Relaxed point defects in BiTa3O9 (P21/m)

Each is one defect in a periodic cell, named by the atoms that it adds and removes. Nearby atoms may have rearranged, and its site needn't be the most stable one. Unless it was free, the lattice is the bulk crystal's, which may come from another functional.

One interstitial Bi atom (Bi9O72Ta24, charge +3), loosely relaxed in r2SCAN:
105
Lattice="-0.3735 7.5445 8.2417 0.3735 7.5445 -8.2417 -10.7858 7.5445 -0.0111" pbc="T T T"
O -8.735 14.812 -7.222
O -0.553 7.963 -6.486
O -5.924 10.842 -6.517
Ta -2.305 7.485 -5.761
Ta -7.65 11.308 -5.803
Ta -2.303 11.352 -5.762
O -2.774 9.419 -5.641
Ta -7.684 14.911 -5.632
O -7.002 13.147 -5.438
Bi -10.367 16.957 -4.673
Bi -4.961 9.42 -4.601
O -3.75 7.252 -4.365
O -9.145 11.586 -4.401
O -3.75 11.59 -4.365
O -9.199 14.776 -4.364
O -6.636 11.017 -3.894
O -6.675 15.374 -3.874
O -1.24 7.802 -3.834
O -1.242 11.038 -3.835
Bi -0.091 5.67 -3.595
Bi -5.37 13.161 -3.566
O -3.362 9.42 -2.771
O -8.788 16.963 -2.822
O -8.689 9.42 -2.686
O -2.231 5.639 -2.559
Ta -8.16 11.338 -2.598
O -7.616 13.23 -2.611
O -2.225 13.199 -2.555
Ta -2.686 7.594 -2.463
Ta -2.687 11.247 -2.462
Ta -8.135 15.143 -2.438
O -4.453 7.082 -1.758
O -4.452 11.758 -1.754
O -4.48 14.632 -1.755
O -9.862 11.728 -1.719
O -9.869 14.646 -1.714
O -9.865 19.279 -1.713
O -7.044 7.795 -1.087
O -7.044 11.045 -1.083
O -1.685 3.353 -0.998
O -1.65 7.917 -0.972
O -1.649 10.918 -0.973
O -7.059 15.477 -0.992
O -7.059 18.448 -0.996
O -4.872 16.964 -0.167
O -10.275 9.419 -0.138
O -5.075 9.419 -0.146
O -10.251 16.962 -0.113
Ta -0.086 3.835 0.01
Ta -5.311 7.456 -0.012
Ta -5.308 11.385 -0.011
Ta -0.086 14.995 0.013
Ta -10.762 15.105 0.021
Ta -5.372 15.097 -0.01
Ta -10.757 18.815 0.014
Ta -5.375 18.832 -0.01
O -5.88 5.627 0.142
O -5.88 13.211 0.148
O -0.504 5.66 0.192
Bi -8.054 9.415 0.225
O -0.506 13.175 0.194
O -3.718 4.148 1.003
O -3.699 7.155 1.006
O -9.105 11.57 1.016
O -3.697 11.68 1.008
O -9.102 14.665 0.999
O -3.716 14.689 1.003
O -9.103 19.261 0.998
O -6.426 7.956 1.652
O -6.42 10.877 1.662
O -6.295 15.543 1.725
O -0.928 3.33 1.751
O -0.893 7.986 1.787
O -0.893 10.849 1.784
Ta -8.022 15.073 2.439
Ta -2.644 7.493 2.504
Ta -2.635 11.346 2.502
O -8.564 9.42 2.58
O -3.163 9.418 2.579
Ta -8.063 11.474 2.608
O -8.591 16.963 2.555
O -2.009 5.647 2.819
O -7.376 13.235 2.802
O -2.013 13.19 2.822
Bi -5.346 9.441 3.605
Bi -10.776 16.959 3.594
O -9.518 14.801 3.842
O -4.135 7.245 3.859
O -9.566 11.609 3.878
O -4.146 11.58 3.854
O -7.009 15.364 4.348
O -1.645 7.828 4.39
O -7.043 11.007 4.367
O -1.649 11.007 4.388
Bi -0.476 5.622 4.637
Bi -5.748 13.233 4.677
O -3.791 9.419 5.425
O -7.986 13.153 5.63
Ta -8.538 15.046 5.645
Ta -3.12 7.59 5.766
Ta -8.509 11.239 5.8
Ta -3.119 11.252 5.763
O -4.855 11.748 6.485
O -10.233 14.654 6.527
O -2.056 7.94 7.245

One interstitial Bi atom (Bi9O72Ta24, charge +4, atomic moments summing to 0.9 μB), loosely relaxed in r2SCAN:
105
Lattice="-0.3735 7.5445 8.2417 0.3735 7.5445 -8.2417 -10.7858 7.5445 -0.0111" pbc="T T T"
O -8.726 14.812 -7.226
O -0.55 7.973 -6.499
O -5.92 10.841 -6.516
Ta -2.307 7.487 -5.769
Ta -7.646 11.299 -5.804
Ta -2.306 11.35 -5.771
O -2.77 9.419 -5.645
Ta -7.691 14.875 -5.62
O -6.979 13.139 -5.445
Bi -10.392 16.961 -4.667
Bi -4.958 9.42 -4.597
O -3.744 7.252 -4.366
O -9.14 11.593 -4.396
O -3.743 11.587 -4.366
O -9.197 14.768 -4.368
O -6.638 11.013 -3.884
O -6.679 15.368 -3.887
O -1.239 7.806 -3.834
O -1.239 11.033 -3.835
Bi -0.105 5.67 -3.598
Bi -5.363 13.153 -3.559
O -3.357 9.42 -2.769
O -8.774 16.963 -2.833
O -8.705 9.419 -2.718
O -2.23 5.639 -2.551
Ta -8.182 11.327 -2.608
O -7.598 13.211 -2.586
Ta -2.684 7.596 -2.466
Ta -2.683 11.244 -2.465
O -2.228 13.199 -2.549
Ta -8.134 15.139 -2.437
O -4.47 7.095 -1.767
O -4.469 11.743 -1.765
O -4.472 14.633 -1.751
O -9.869 11.739 -1.726
O -9.866 14.648 -1.712
O -9.864 19.277 -1.712
O -1.653 3.331 -1.002
O -7.107 7.874 -1.035
O -1.65 7.913 -0.97
O -1.65 10.924 -0.97
O -7.108 10.964 -1.032
O -7.061 15.477 -0.994
O -7.061 18.449 -0.995
O -5.055 9.419 -0.157
O -4.881 16.963 -0.172
O -10.165 9.419 -0.149
O -10.237 16.962 -0.114
Ta -0.077 3.864 0.012
Ta -5.299 7.458 -0.02
Ta -5.299 11.382 -0.019
Ta -0.077 14.971 0.014
Ta -10.756 15.117 0.016
Ta -5.375 15.095 -0.013
Ta -10.754 18.807 0.013
Ta -5.376 18.833 -0.013
O -5.89 5.638 0.12
O -5.89 13.2 0.121
O -0.504 5.663 0.198
O -0.504 13.173 0.2
Bi -8.023 9.416 0.293
O -3.719 4.154 0.997
O -3.724 7.154 1.023
O -9.098 11.572 1.013
O -3.723 11.682 1.023
O -9.107 14.663 1.007
O -3.719 14.684 0.998
O -9.106 19.263 1.006
O -6.464 7.995 1.621
O -6.459 10.842 1.628
O -0.923 3.32 1.741
O -6.294 15.542 1.725
O -0.899 7.989 1.783
O -0.898 10.846 1.782
Ta -8.018 15.084 2.437
Ta -2.644 7.492 2.511
O -8.572 9.42 2.538
Ta -2.639 11.346 2.509
O -3.164 9.419 2.582
Ta -8.067 11.507 2.619
O -8.595 16.963 2.552
O -2.011 5.645 2.816
O -7.354 13.243 2.797
O -2.013 13.192 2.817
Bi -5.33 9.429 3.624
Bi -10.796 16.961 3.579
O -9.515 14.792 3.845
O -4.135 7.254 3.866
O -9.568 11.615 3.874
O -4.14 11.578 3.864
O -1.645 7.826 4.386
O -7.049 11.013 4.354
O -1.647 11.012 4.385
O -7.011 15.368 4.357
Bi -0.482 5.624 4.639
Bi -5.74 13.236 4.682
O -3.785 9.419 5.434
Ta -8.558 15.055 5.633
O -7.97 13.171 5.655
Ta -3.113 7.591 5.773
Ta -8.506 11.243 5.803
Ta -3.113 11.248 5.774
O -4.846 11.749 6.49
O -10.242 14.643 6.518
O -2.025 7.962 7.24

O in place of one Ta atom (Bi8O73Ta23, charge +1), loosely relaxed in r2SCAN:
104
Lattice="-0.3735 7.5445 8.2417 0.3735 7.5445 -8.2417 -10.7858 7.5445 -0.0111" pbc="T T T"
O -8.68 14.699 -7.278
O -0.522 7.999 -6.479
O -5.916 10.833 -6.519
Ta -7.638 11.32 -5.769
Ta -2.276 11.358 -5.762
Ta -2.248 7.487 -5.708
Ta -7.698 14.999 -5.703
O -2.784 9.433 -5.649
O -6.942 13.161 -5.379
Bi -10.369 16.872 -4.771
Bi -4.997 9.503 -4.614
O -9.275 14.78 -4.582
O -3.763 7.23 -4.407
O -9.101 11.594 -4.368
O -3.861 11.677 -4.362
O -6.447 15.307 -3.984
O -1.283 7.819 -3.88
O -6.646 10.897 -3.907
O -1.35 11.046 -3.867
Bi -5.465 13.424 -3.555
Bi -10.613 13.382 -3.521
O -8.773 9.443 -2.828
O -3.4 9.441 -2.816
O -2.265 5.67 -2.569
O -7.284 13.08 -2.574
O -8.669 16.845 -2.634
Ta -2.76 7.593 -2.451
Ta -8.032 11.285 -2.469
O -2.235 13.208 -2.543
Ta -2.752 11.283 -2.446
O -8.039 15.724 -2.144
O -4.51 7.086 -1.805
O -4.519 11.775 -1.772
O -10.085 14.628 -1.807
O -4.565 14.611 -1.835
O -9.869 19.245 -1.759
O -9.742 11.801 -1.695
O -7.046 7.92 -1.066
O -7.45 15.901 -1.051
O -1.609 3.388 -1.038
O -1.755 7.95 -0.962
O -7.067 10.816 -0.97
O -1.684 10.949 -0.984
O -7.095 18.55 -0.97
O -5.074 16.881 -0.291
O -4.88 9.412 -0.183
O -10.29 16.97 -0.172
O -10.29 9.425 -0.14
Ta -10.761 15.108 -0.128
Ta -5.433 7.513 0.019
Ta -10.693 7.569 -0.034
Ta -5.399 11.246 -0.014
Ta -10.765 11.379 -0.011
Ta -0.001 11.351 0.021
O -5.864 5.622 0.109
O -5.945 13.188 0.063
O -0.461 13.201 0.149
Ta -5.293 14.974 0.079
O -0.509 5.64 0.185
O -9.12 14.691 0.931
O -3.721 4.071 0.988
O -3.73 7.138 0.977
O -3.752 11.683 1
O -3.696 14.689 0.98
O -9.114 19.233 1.027
O -9.133 11.651 1.073
O -6.369 15.452 1.633
O -6.348 7.967 1.659
O -0.94 7.975 1.73
O -6.313 10.868 1.738
O -0.921 3.317 1.761
O -0.91 10.861 1.758
Ta -2.625 7.509 2.41
Ta -8.107 15.01 2.44
Ta -8.025 11.347 2.516
Ta -2.678 11.368 2.478
O -8.579 16.948 2.531
O -8.536 9.382 2.628
O -3.185 9.401 2.57
O -2.067 13.198 2.734
O -2.036 5.651 2.807
O -7.435 13.181 2.801
Bi -5.351 9.417 3.627
Bi -10.755 17.082 3.559
O -9.526 14.756 3.834
O -4.186 7.183 3.878
O -9.511 11.519 3.921
O -4.119 11.617 3.852
O -1.664 10.962 4.35
O -7.027 15.357 4.334
O -1.691 7.813 4.38
O -7.043 10.975 4.415
Bi -0.447 5.641 4.641
Bi -5.728 13.28 4.641
O -3.769 9.42 5.447
Ta -3.051 11.293 5.738
O -7.963 13.232 5.677
Ta -8.501 15.204 5.707
Ta -3.076 7.617 5.774
Ta -8.454 11.417 5.781
O -4.824 11.711 6.492
O -10.236 14.648 6.462
O -2.036 7.908 7.255
Ta -5.742 11.289 8.193

O in place of one Ta atom (Bi8O73Ta23, charge +3), loosely relaxed in r2SCAN:
104
Lattice="-0.3735 7.5445 8.2417 0.3735 7.5445 -8.2417 -10.7858 7.5445 -0.0111" pbc="T T T"
O -8.689 14.7 -7.313
O -0.524 7.97 -6.47
O -5.916 10.849 -6.491
Ta -7.638 11.359 -5.75
Ta -2.253 11.363 -5.769
Ta -7.691 15.055 -5.792
Ta -2.281 7.522 -5.717
O -2.787 9.44 -5.655
O -6.916 13.227 -5.354
Bi -10.369 16.881 -4.795
Bi -5.005 9.551 -4.624
O -9.205 14.812 -4.569
O -3.777 7.26 -4.419
O -3.853 11.684 -4.355
O -9.081 11.638 -4.347
O -6.311 15.533 -4.039
O -1.284 7.809 -3.885
O -6.626 10.951 -3.886
O -1.345 11.047 -3.878
Bi -5.429 13.413 -3.627
Bi -10.564 13.428 -3.522
O -3.388 9.446 -2.812
O -8.735 9.484 -2.812
O -2.313 5.645 -2.62
O -7.22 13.143 -2.569
O -8.631 16.841 -2.588
Ta -2.762 7.606 -2.475
Ta -2.722 11.276 -2.457
O -2.213 13.22 -2.53
Ta -8.003 11.331 -2.443
O -7.984 15.762 -2.104
O -4.521 7.089 -1.827
O -10.07 14.639 -1.793
O -4.576 14.576 -1.829
O -9.726 11.831 -1.694
O -4.492 11.754 -1.745
O -9.845 19.239 -1.748
O -1.606 3.382 -1.059
O -7.059 7.907 -1.061
O -1.763 7.927 -0.976
O -1.66 10.946 -0.992
O -7.443 15.931 -0.977
O -7.095 18.552 -0.966
O -7.074 10.844 -0.921
O -5.103 16.861 -0.282
O -4.881 9.39 -0.202
Ta 0.004 7.546 -0.12
O -10.314 9.424 -0.14
O -10.299 16.973 -0.149
Ta -5.427 7.487 0.002
Ta -10.741 7.56 -0.048
Ta -5.344 11.226 -0.045
Ta -10.751 11.37 -0.027
Ta -10.774 18.875 0.007
O -5.877 5.609 0.108
O -5.946 13.147 0.127
O -0.468 13.201 0.138
Ta -5.312 14.943 0.078
O -0.514 5.638 0.202
O -3.72 7.093 0.939
O -3.717 4.057 0.993
O -3.737 11.65 1.001
O -9.107 11.665 1.034
O -9.152 14.712 0.957
O -3.701 14.692 0.969
O -9.13 19.257 1.056
O -6.326 7.981 1.637
O -6.375 15.447 1.641
O -1.012 8.04 1.736
O -0.902 3.316 1.76
O -0.943 10.834 1.756
O -6.239 10.766 1.869
Ta -2.673 7.473 2.401
Ta -8.107 15.029 2.435
O -8.585 9.402 2.539
Ta -8.031 11.362 2.49
Ta -2.643 11.393 2.481
O -3.444 9.358 2.592
O -8.571 16.982 2.554
O -2.026 5.661 2.791
O -7.449 13.187 2.796
O -2.139 13.187 2.757
Bi -5.346 9.596 3.636
Bi -10.73 17.063 3.581
O -4.223 11.533 3.833
O -9.554 14.809 3.835
O -4.156 7.11 3.887
O -9.429 11.494 3.916
O -1.739 10.905 4.319
O -7.035 15.359 4.344
O -1.715 7.82 4.378
O -6.987 10.895 4.403
Bi -0.471 5.738 4.636
Bi -5.757 13.36 4.639
O -3.897 9.401 5.373
O -7.965 13.236 5.657
Ta -8.514 15.229 5.717
Ta -3.121 7.603 5.771
Ta -3.069 11.309 5.751
Ta -8.46 11.425 5.796
O -10.271 14.659 6.434
O -4.825 11.687 6.513
O -2.069 7.942 7.242
Ta -5.742 11.275 8.208

O in place of one Ta atom (Bi8O73Ta23, charge -1), loosely relaxed in r2SCAN:
104
Lattice="-0.3735 7.5445 8.2417 0.3735 7.5445 -8.2417 -10.7858 7.5445 -0.0111" pbc="T T T"
O -8.696 14.723 -7.3
O -0.522 7.981 -6.499
O -5.912 10.871 -6.497
Ta -7.67 11.343 -5.775
Ta -2.278 11.36 -5.755
Ta -2.215 7.484 -5.688
O -2.753 9.405 -5.688
Ta -7.749 15.033 -5.694
O -7.078 13.191 -5.446
Bi -10.394 17.009 -4.782
Bi -4.979 9.543 -4.642
O -9.283 14.798 -4.577
O -3.757 7.212 -4.396
O -3.743 11.53 -4.411
O -9.112 11.576 -4.385
O -6.523 15.391 -4.015
O -1.287 7.82 -3.864
O -6.645 10.936 -3.89
O -1.261 11.032 -3.871
Bi -10.585 13.41 -3.504
Bi -5.627 13.414 -3.537
O -8.817 9.435 -2.829
O -3.388 9.424 -2.818
O -2.257 13.205 -2.599
O -8.698 16.863 -2.603
O -2.239 5.674 -2.545
Ta -8.056 11.338 -2.474
Ta -2.746 11.279 -2.491
O -7.544 13.126 -2.543
Ta -2.756 7.588 -2.435
O -8.053 15.748 -2.156
O -4.508 7.083 -1.79
O -10.107 14.63 -1.774
O -4.53 14.68 -1.775
O -9.859 19.238 -1.766
O -9.821 11.741 -1.705
O -4.454 11.716 -1.712
O -7.044 7.931 -1.066
O -7.437 15.909 -1.072
O -1.646 3.385 -1.001
O -7.051 10.847 -0.991
O -1.667 10.938 -1.027
O -7.077 18.562 -0.983
O -1.766 7.952 -0.937
O -4.882 9.405 -0.15
O -5.061 16.906 -0.228
O -10.295 16.959 -0.168
O -10.304 9.423 -0.149
Ta -10.775 15.095 -0.084
Ta -5.447 7.505 0.032
Ta -10.711 7.562 -0.041
Ta -5.385 11.24 -0.03
Ta -0.016 11.334 0.006
Ta -10.766 11.363 -0.022
O -5.876 5.629 0.13
O -5.931 13.201 0.059
O -0.469 13.193 0.123
Ta -5.247 14.969 0.082
O -0.524 5.631 0.208
O -9.109 14.688 0.936
O -3.705 4.082 0.981
O -3.736 7.141 0.982
O -9.122 11.686 1.043
O -3.76 11.706 1.028
O -3.675 14.662 1.007
O -9.113 19.211 0.993
O -6.358 15.457 1.639
O -6.345 7.978 1.676
O -6.322 10.877 1.73
O -0.91 10.88 1.736
O -0.877 3.292 1.792
O -0.923 7.973 1.756
Ta -2.651 7.516 2.432
Ta -8.086 15.029 2.437
O -3.138 9.433 2.534
Ta -8.026 11.358 2.491
Ta -2.669 11.381 2.488
O -8.562 16.948 2.527
O -8.591 9.429 2.566
O -2.039 5.652 2.804
O -7.427 13.191 2.806
O -2.015 13.197 2.753
Bi -5.354 9.363 3.586
Bi -10.773 17.037 3.57
O -4.109 7.326 3.845
O -9.521 14.765 3.83
O -9.519 11.532 3.908
O -4.095 11.658 3.868
O -7.029 15.368 4.34
O -1.62 7.818 4.394
O -7.062 10.967 4.399
O -1.658 10.954 4.365
Bi -0.45 5.682 4.641
Bi -5.719 13.287 4.634
O -3.757 9.446 5.456
Ta -3.106 7.628 5.739
Ta -3.045 11.299 5.744
O -7.968 13.242 5.675
Ta -8.503 15.231 5.7
Ta -8.446 11.431 5.769
O -4.82 11.727 6.502
O -10.23 14.634 6.458
O -2.036 7.893 7.218
Ta -5.733 11.285 8.204

O in place of one Ta atom (Bi8O73Ta23, charge -3), loosely relaxed in r2SCAN:
104
Lattice="-0.3735 7.5445 8.2417 0.3735 7.5445 -8.2417 -10.7858 7.5445 -0.0111" pbc="T T T"
O -0.559 7.973 -6.506
O -5.902 10.872 -6.48
Ta -2.347 7.475 -5.83
Ta -7.686 11.307 -5.77
O -2.762 9.418 -5.677
Ta -2.237 11.349 -5.722
Ta -7.705 15.016 -5.723
O -7.105 13.159 -5.481
Bi -4.973 9.531 -4.651
Bi -10.365 16.864 -4.658
O -9.301 14.806 -4.613
O -3.765 7.23 -4.422
O -3.742 11.528 -4.391
O -9.119 11.56 -4.393
O -6.432 15.307 -4.193
O -1.264 7.812 -3.869
O -6.657 10.904 -3.899
O -1.253 11.034 -3.832
Bi -5.616 13.382 -3.557
Bi 0.149 5.869 -3.508
O -8.81 9.397 -2.839
O -3.386 9.422 -2.817
O -2.224 5.668 -2.563
O -7.541 13.088 -2.58
O -2.281 13.206 -2.58
Ta -2.732 7.588 -2.478
Ta -8.085 11.308 -2.479
Ta -2.774 11.282 -2.484
O -8.745 16.924 -2.414
O -7.462 16.149 -2.257
O -4.5 7.094 -1.829
O -10.136 14.609 -1.803
O -4.583 14.721 -1.818
O -9.851 19.247 -1.753
O -9.833 11.72 -1.698
O -4.478 11.726 -1.712
O -7.024 7.933 -1.104
O -1.663 3.383 -1.011
O -1.771 7.933 -0.954
O -7.062 10.849 -0.988
O -1.681 10.946 -1.021
O -7.282 15.699 -0.913
O -7.035 18.575 -0.915
O -10.326 9.414 -0.151
O -4.854 9.444 -0.167
O -4.897 16.992 -0.17
Ta -10.753 15.064 -0.128
Ta -5.52 15.154 -0.078
O -10.364 16.959 -0.115
Ta -5.322 3.816 0.011
Ta -0.004 3.796 0.008
Ta -10.738 7.542 -0.002
Ta -5.398 7.597 -0.014
Ta -5.426 11.333 -0.004
Ta -0.014 11.31 -0.002
O -5.817 5.674 0.137
O -5.906 13.218 0.068
O -0.488 13.188 0.135
O -0.542 5.618 0.206
O -9.072 7.179 0.915
O -3.669 4.154 1.031
O -3.72 7.172 0.987
O -9.131 11.672 1.048
O -3.768 11.697 1.034
O -9.155 14.636 0.98
O -3.817 14.765 0.952
O -9.117 19.192 0.989
O -6.391 8.017 1.565
O -6.346 10.882 1.731
O -6.396 15.491 1.659
O -0.879 3.285 1.79
O -0.911 7.971 1.769
O -0.914 10.906 1.757
Ta -2.625 7.502 2.442
Ta -8.106 15.001 2.448
O -3.133 9.432 2.542
Ta -8.062 11.342 2.518
Ta -2.667 11.391 2.495
O -8.597 16.922 2.522
O -8.594 9.415 2.607
O -2.063 13.22 2.734
O -2.009 5.648 2.832
O -7.421 13.178 2.799
Bi -5.313 9.367 3.57
Bi -10.789 17 3.579
O -4.096 7.313 3.838
O -9.546 14.739 3.84
O -9.512 11.557 3.922
O -4.107 11.649 3.87
O -7.038 15.343 4.335
O -1.629 7.836 4.41
O -7.036 10.97 4.405
O -1.656 10.968 4.368
Bi -5.784 13.283 4.65
Bi -0.401 5.61 4.689
O -3.774 9.444 5.441
Ta -3.114 7.611 5.741
Ta -3.066 11.295 5.732
O -7.986 13.201 5.675
Ta -8.524 15.162 5.712
Ta -8.414 11.273 5.809
O -4.819 11.749 6.506
O -10.254 14.619 6.468
O -2.052 7.888 7.219

O in place of one Ta atom (Bi8O73Ta23, charge -5), loosely relaxed in r2SCAN:
104
Lattice="-0.3735 7.5445 8.2417 0.3735 7.5445 -8.2417 -10.7858 7.5445 -0.0111" pbc="T T T"
O -0.573 7.96 -6.542
O -5.932 10.859 -6.514
Ta -2.325 7.446 -5.815
Ta -2.32 11.357 -5.761
O -2.762 9.419 -5.68
Ta -7.661 11.331 -5.739
Ta -7.718 15.049 -5.686
O -7.089 13.176 -5.445
Bi -4.973 9.376 -4.653
Bi -10.459 16.931 -4.664
O -9.307 14.806 -4.628
O -3.727 7.27 -4.376
O -9.133 11.532 -4.381
O -3.712 11.559 -4.369
O -6.465 15.335 -4.082
O -6.667 10.881 -3.902
O -1.218 11.01 -3.855
O -1.196 7.833 -3.816
Bi -10.589 13.441 -3.476
Bi -5.649 13.41 -3.499
O -8.169 16.783 -3.031
O -8.793 9.357 -2.826
O -3.344 9.416 -2.795
O -2.212 5.658 -2.551
O -7.588 13.05 -2.592
O -2.209 13.196 -2.578
O -9.529 17.141 -2.558
Ta -2.724 7.57 -2.456
Ta -8.08 11.248 -2.468
Ta -2.746 11.267 -2.501
O -4.458 7.095 -1.761
O -10.064 14.617 -1.762
O -4.505 14.65 -1.798
O -9.829 11.691 -1.698
O -4.43 11.707 -1.699
O -9.852 19.438 -1.672
O -7.025 7.897 -1.069
O -1.662 3.391 -1.009
O -7.021 10.827 -0.994
O -1.638 10.958 -1.031
O -7.098 18.509 -1
O -1.723 7.937 -0.949
O -7.122 15.427 -0.855
O -4.885 16.991 -0.169
O -10.306 9.435 -0.111
O -4.842 9.398 -0.141
Ta -10.703 15.123 -0.112
Ta -5.584 15.13 -0.103
O -10.329 17.003 -0.061
Ta -0.016 3.837 0.022
Ta -5.386 7.548 0.01
Ta -10.725 7.58 0.017
Ta -5.376 11.312 0.008
Ta -5.417 18.833 -0.04
Ta -10.775 18.932 -0.009
O -5.849 5.647 0.114
O -5.842 13.147 0.144
O -0.516 5.653 0.193
O -0.511 13.222 0.206
O -9.049 7.188 0.934
O -3.738 4.148 1.002
O -3.703 7.134 1.006
O -3.699 11.643 1.034
O -9.116 11.702 1.029
O -9.127 14.656 1.007
O -3.707 14.671 0.99
O -9.106 19.228 1.028
O -0.941 3.353 1.733
O -6.325 7.973 1.65
O -6.298 10.865 1.735
O -0.891 7.965 1.775
O -0.889 10.91 1.78
O -6.283 15.532 1.806
Ta -2.606 7.5 2.452
O -8.504 9.433 2.523
Ta -8.031 11.345 2.484
Ta -2.622 11.378 2.515
Ta -8.045 15.017 2.455
O -8.586 16.933 2.517
O -3.117 9.416 2.557
O -2.016 5.641 2.821
O -7.376 13.188 2.767
O -2.032 13.201 2.809
Bi -5.332 9.334 3.539
Bi -10.721 16.992 3.587
O -9.507 14.749 3.834
O -4.082 7.305 3.851
O -9.478 11.587 3.867
O -4.101 11.63 3.875
O -1.598 7.798 4.403
O -1.654 10.937 4.391
O -6.956 11.068 4.366
O -7.028 15.362 4.361
Bi -0.431 5.671 4.671
Bi -5.845 13.104 4.677
O -3.752 9.428 5.457
O -7.985 13.153 5.638
Ta -8.566 11.127 5.726
Ta -3.061 11.282 5.729
Ta -8.494 15.084 5.729
Ta -3.115 7.599 5.757
O -4.85 11.731 6.469
O -10.252 14.638 6.475
O -2.013 7.907 7.2

O in place of one Ta atom (Bi8O73Ta23, charge -7), loosely relaxed in r2SCAN:
104
Lattice="-0.3735 7.5445 8.2417 0.3735 7.5445 -8.2417 -10.7858 7.5445 -0.0111" pbc="T T T"
O -8.683 14.702 -7.309
O -0.571 7.898 -6.576
O -5.931 10.838 -6.53
Ta -2.291 7.461 -5.79
Ta -7.68 11.342 -5.798
O -2.762 9.409 -5.668
Ta -2.244 11.326 -5.739
Ta -7.736 15.056 -5.683
O -7.078 13.168 -5.5
Bi -4.973 9.406 -4.683
O -9.288 14.711 -4.598
O -3.715 7.287 -4.357
O -9.133 11.545 -4.433
O -3.743 11.543 -4.369
O -6.46 15.307 -4.114
Bi -10.209 16.834 -4.027
O -6.654 10.903 -3.936
O -1.269 11.053 -3.853
O -1.217 7.763 -3.766
Bi -5.639 13.389 -3.542
Bi 0.155 5.821 -3.442
O -8.229 16.911 -3.121
O -8.746 9.384 -2.905
O -3.351 9.418 -2.769
O -7.567 13.048 -2.612
O -2.24 13.213 -2.56
O -2.231 5.642 -2.534
Ta -8.065 11.241 -2.504
Ta -2.773 11.294 -2.533
Ta -8.223 18.648 -2.458
Ta -2.752 7.574 -2.446
O -10.121 17.766 -2.041
O -4.482 7.086 -1.755
O -4.508 14.641 -1.8
O -10.091 14.734 -1.838
O -9.812 11.694 -1.739
O -4.471 11.712 -1.711
O -9.582 19.864 -1.565
O -1.636 3.365 -1.072
O -7.037 7.933 -1.065
O -7.031 10.826 -1.009
O -1.677 10.977 -1.034
O -7.039 18.479 -1.001
O -1.734 7.928 -0.934
O -7.094 15.448 -0.871
Ta -10.654 18.731 -0.309
O -4.843 16.975 -0.154
O -10.287 9.402 -0.145
O -4.852 9.399 -0.134
Ta -10.728 15.011 -0.107
Ta -5.563 15.121 -0.113
Ta -5.41 7.54 0.011
Ta -10.771 11.231 -0.015
Ta -5.39 11.307 0.007
Ta -10.766 22.515 0.042
O -5.843 5.639 0.124
O -0.472 5.613 0.135
O -0.458 13.145 0.108
O -5.852 13.147 0.151
O -10.327 16.884 0.195
O -3.726 4.125 1.04
O -3.726 7.13 1.005
O -3.71 11.645 1.015
O -9.113 11.686 1.022
O -9.101 14.606 0.987
O -3.705 14.667 1.033
O -9.115 19.145 0.966
O -6.358 7.971 1.628
O -0.948 3.354 1.672
O -6.326 10.865 1.731
O -0.893 10.904 1.702
O -0.91 7.875 1.809
O -6.275 15.528 1.789
Ta -8.032 15.009 2.433
Ta -2.646 7.478 2.469
O -8.518 9.427 2.527
O -3.123 9.409 2.547
Ta -8.071 11.333 2.506
Ta -2.571 11.361 2.454
O -8.571 16.92 2.495
O -7.371 13.184 2.746
O -2.043 5.633 2.828
O -2.028 13.189 2.826
Bi -10.729 16.995 3.448
Bi -5.362 9.396 3.564
O -9.507 14.732 3.812
O -4.094 7.289 3.861
O -4.091 11.592 3.859
O -9.478 11.657 3.904
O -7.025 15.389 4.327
O -1.614 7.815 4.407
O -1.639 10.932 4.351
O -6.93 11.107 4.355
Bi -5.864 13.116 4.637
Bi -0.37 5.718 4.719
O -3.787 9.425 5.448
O -7.883 13.218 5.614
Ta -3.069 11.28 5.686
Ta -8.483 15.108 5.717
Ta -3.113 7.603 5.756
O -10.266 14.768 6.414
O -4.832 11.725 6.476
O -2.028 7.899 7.21
Ta -5.746 11.278 8.206
